Relaxed point defects in Ag2ZnGeS4 (I-4)

Each is one defect in a periodic cell, named by the atoms that it adds and removes. Nearby atoms may have rearranged, and its site needn't be the most stable one. Unless it was free, the lattice is the bulk crystal's, which may come from another functional.

Ga in place of one Zn atom (Ag12GaGe6S24Zn5, charge +1), relaxed in r2SCAN:
48
Lattice="-8.615 2.8717 -5.207 -2.8717 8.615 5.207 2.8717 8.615 -5.207" pbc="T T T"
Ag -5.769 8.58 -7.813
S -7.245 6.948 -6.521
S -4.284 10.276 -6.501
S -7.218 12.678 -6.507
Zn -5.758 5.736 -5.207
Ag -2.835 8.599 -5.183
Ga -5.75 11.485 -5.207
Ag -8.621 14.394 -5.185
S -6.972 4.256 -3.87
S -4.529 7.233 -3.892
S 1.226 7.219 -3.896
S -6.948 10.024 -3.905
S -1.17 9.988 -3.882
S -4.547 12.954 -3.911
S -6.946 15.745 -3.889
Ge -5.746 2.904 -2.6
Ag -2.881 5.724 -2.6
Ag -8.614 5.761 -2.596
Ge -5.707 8.614 -2.604
Ge -0.005 8.563 -2.62
Ag -8.655 11.506 -2.588
Ag -2.843 11.458 -2.604
Ge -5.783 14.356 -2.594
S -1.388 13.139 -1.353
S -4.364 15.547 -1.351
S -1.38 1.652 -1.343
S -4.376 4.082 -1.3
S -7.13 7.442 -1.347
S -1.396 7.403 -1.329
S -10.113 9.825 -1.338
S -4.367 9.849 -1.326
S -7.135 13.127 -1.322
Zn -2.844 2.87 -0.017
Ag -0.02 5.749 -0.014
Ag -5.751 5.773 -0.024
Zn -8.621 8.642 -0.007
Zn -2.882 8.627 0.004
Ag -5.756 11.473 0.043
Zn -2.874 14.338 -0.011
S -1.653 4.358 1.325
S -4.085 7.121 1.309
S -1.661 10.117 1.31
S -4.084 12.867 1.324
S -7.431 10.105 1.361
Ge -2.876 5.741 2.586
Ag -5.74 8.61 2.604
Ge -2.875 11.485 2.597
Ag -2.864 8.62 5.194

Ga in place of one Zn atom (Ag12GaGe6S24Zn5, charge -1), relaxed in r2SCAN:
48
Lattice="-8.615 2.8717 -5.207 -2.8717 8.615 5.207 2.8717 8.615 -5.207" pbc="T T T"
Ag -5.889 8.688 -7.664
S -7.256 12.879 -6.79
S -4.347 10.39 -6.477
S -7.226 6.885 -6.447
Ga -5.909 11.704 -5.334
Zn -5.604 5.703 -5.2
Ag -2.908 8.601 -5.24
Ag -8.603 14.373 -5.225
Ag -2.716 14.323 -5.082
Zn -5.823 17.075 -5.063
S -7.095 10.33 -4.142
S -1.215 10.008 -3.989
S -6.948 4.285 -3.89
S -4.398 7.122 -3.933
S 1.204 7.241 -3.933
S -4.584 12.942 -3.902
S -7.112 15.712 -3.684
Ag -2.866 5.66 -2.669
Ag -8.504 5.954 -2.683
Ge -0.053 8.614 -2.69
Ge -5.772 2.92 -2.588
Ge -5.917 8.54 -2.608
Ag -2.889 11.403 -2.602
Ge -5.805 14.294 -2.565
Ag -8.662 11.418 -2.537
S -1.364 1.641 -1.363
S -1.417 7.431 -1.414
S -1.374 13.123 -1.396
S -4.352 15.524 -1.388
S -4.35 4.068 -1.304
S -4.301 9.824 -1.285
S -7.072 13.004 -1.288
S -10.079 9.757 -1.242
S -7.238 7.17 -0.963
Ag 0.052 5.826 -0.094
Zn -2.811 2.876 -0.029
Zn -2.812 8.703 -0.014
Ag -11.442 11.507 -0.017
Zn -2.864 14.323 -0.045
Ag -5.701 11.331 0.104
S -1.63 4.429 1.247
S -4.028 12.85 1.329
S -3.986 7.18 1.351
S -7.504 10.083 1.384
S -1.568 10.103 1.378
Ge -2.829 5.753 2.6
Ag -5.752 8.62 2.561
Ge -2.819 11.476 2.602

Ga in place of one Zn atom (Ag12GaGe6S24Zn5, charge -3), loosely relaxed in r2SCAN:
48
Lattice="-8.615 2.8717 -5.207 -2.8717 8.615 5.207 2.8717 8.615 -5.207" pbc="T T T"
Ag -6.236 8.313 -8.059
Ag -5.569 14.227 -7.692
Ge -2.845 11.435 -7.446
S -4.711 9.554 -6.52
S -7.417 6.874 -6.438
S -7.095 12.581 -6.377
Ag -2.842 14.128 -5.369
Ag -8.51 3.021 -5.202
Zn -5.729 5.727 -5.202
Ga -5.629 11.041 -5.244
Ag -8.639 8.658 -5.107
Zn -5.849 17.38 -5.149
Ag -2.931 8.778 -4.927
S -4.298 12.433 -4.195
S 1.263 7.336 -3.951
S -7.165 15.94 -3.993
S -6.859 4.265 -3.86
S -1.031 10.106 -3.842
S -4.578 7.188 -3.723
S -7.025 9.994 -3.679
Ge -5.493 14.584 -2.879
Ag -2.485 5.889 -2.725
Ag -3.023 17.165 -2.655
Ge 0.124 8.67 -2.597
Ag -2.92 11.171 -2.596
Ge -5.779 8.532 -2.456
Ag -8.544 11.717 -2.445
S -1.443 1.593 -1.414
S -3.916 4.336 -1.44
S -10.131 9.921 -1.416
S -1.446 13.151 -1.417
S -7.056 13.418 -1.412
S -1.28 7.512 -1.29
S -7.166 7.393 -1.152
S -4.442 9.794 -1.167
S -4.384 15.791 -1.056
Zn -2.744 3.02 -0.051
Zn -2.848 14.464 -0.08
Ag 0 11.503 -0.047
Ag -5.94 11.682 -0.022
Zn -2.899 8.581 0.055
S -3.986 12.821 1.171
S -4.118 7.061 1.296
S -7.4 10.147 1.291
S -1.655 10.097 1.307
S -1.541 4.313 1.494
Ge -2.871 5.741 2.596
Ge -2.928 11.442 2.575

Ga in place of one Zn atom (Ag12GaGe6S24Zn5, charge -2, atomic moments summing to 0.7 μB), loosely relaxed in r2SCAN:
48
Lattice="-8.615 2.8717 -5.207 -2.8717 8.615 5.207 2.8717 8.615 -5.207" pbc="T T T"
Ag -6.011 8.358 -8.087
Ag -5.621 14.281 -7.73
Ge -2.873 11.496 -7.414
S -7.353 6.941 -6.515
S -4.712 9.667 -6.434
S -7.148 12.624 -6.432
Ag -8.534 2.988 -5.184
Ga -5.727 11.167 -5.23
Zn -5.832 5.767 -5.147
Ag -8.606 8.667 -5.145
Ag -2.871 8.703 -5.035
S -4.44 12.696 -4.167
S 1.235 7.286 -3.959
S -6.967 15.768 -3.955
S -1.063 10.066 -3.91
S -6.919 4.272 -3.836
S -4.566 7.2 -3.78
S -7.039 10.041 -3.676
Ag -2.526 5.875 -2.737
Ag -2.904 11.348 -2.717
Ge -5.691 14.326 -2.652
Ag -2.977 17.204 -2.661
Ge 0.084 8.647 -2.625
Ge -5.739 8.573 -2.515
Ag -8.721 11.607 -2.422
S -1.409 1.615 -1.391
S -3.927 4.357 -1.399
S -1.42 13.121 -1.423
S -1.296 7.491 -1.309
S -10.142 9.824 -1.286
S -4.369 9.84 -1.279
S -7.196 13.232 -1.267
S -7.107 7.405 -1.219
S -4.377 15.658 -1.225
Zn -2.736 3.018 -0.051
Ag -5.641 5.62 -0.118
Zn -2.845 14.407 -0.086
Zn -2.886 8.611 0.014
Ag -5.865 11.544 0.037
Ag -0.005 11.532 -0.02
Zn -8.589 8.695 0.076
S -3.998 12.82 1.18
S -4.069 7.114 1.332
S -1.649 10.11 1.299
S -7.423 10.145 1.361
S -1.528 4.34 1.461
Ge -2.847 5.737 2.602
Ge -2.908 11.458 2.58

Ga in place of one Zn atom (Ag12GaGe6S24Zn5, atomic moments summing to 0.7 μB), loosely relaxed in r2SCAN:
48
Lattice="-8.615 2.8717 -5.207 -2.8717 8.615 5.207 2.8717 8.615 -5.207" pbc="T T T"
Ag -5.837 8.643 -7.743
S -7.24 12.775 -6.649
S -7.232 6.914 -6.483
S -4.316 10.322 -6.485
Ga -5.839 11.578 -5.265
Zn -5.693 5.711 -5.195
Ag -2.879 8.592 -5.199
Zn -5.783 17.166 -5.149
S -6.998 10.151 -3.997
S -6.974 4.267 -3.872
S -4.467 7.159 -3.906
S 1.209 7.234 -3.919
S -1.199 10.003 -3.937
S -4.576 12.961 -3.914
S -7.032 15.735 -3.794
Ge -0.035 8.592 -2.658
Ge -5.767 2.912 -2.588
Ag -2.867 5.686 -2.648
Ag -8.568 5.871 -2.632
Ge -5.765 8.583 -2.586
Ag -2.875 11.45 -2.616
Ag -8.644 11.465 -2.584
Ge -5.803 14.329 -2.576
S -1.372 1.646 -1.353
S -1.405 7.411 -1.373
S -1.38 13.132 -1.378
S -4.364 15.535 -1.363
S -4.364 4.077 -1.305
S -10.092 9.795 -1.298
S -4.318 9.86 -1.291
S -7.107 13.066 -1.299
S -7.167 7.327 -1.172
Ag 0.029 5.797 -0.058
Zn -2.831 2.874 -0.028
Ag -5.677 5.734 0.049
Zn -2.842 8.661 -0.008
Ag -11.456 11.494 -0.022
Ag 0.003 11.506 -0.006
Zn -2.866 14.329 -0.03
Ag -5.74 11.399 0.093
S -1.644 4.396 1.278
S -4.039 7.153 1.326
S -1.611 10.106 1.344
S -4.052 12.855 1.323
S -7.475 10.091 1.379
Ge -2.852 5.749 2.588
Ag -5.748 8.611 2.592
Ge -2.844 11.477 2.599
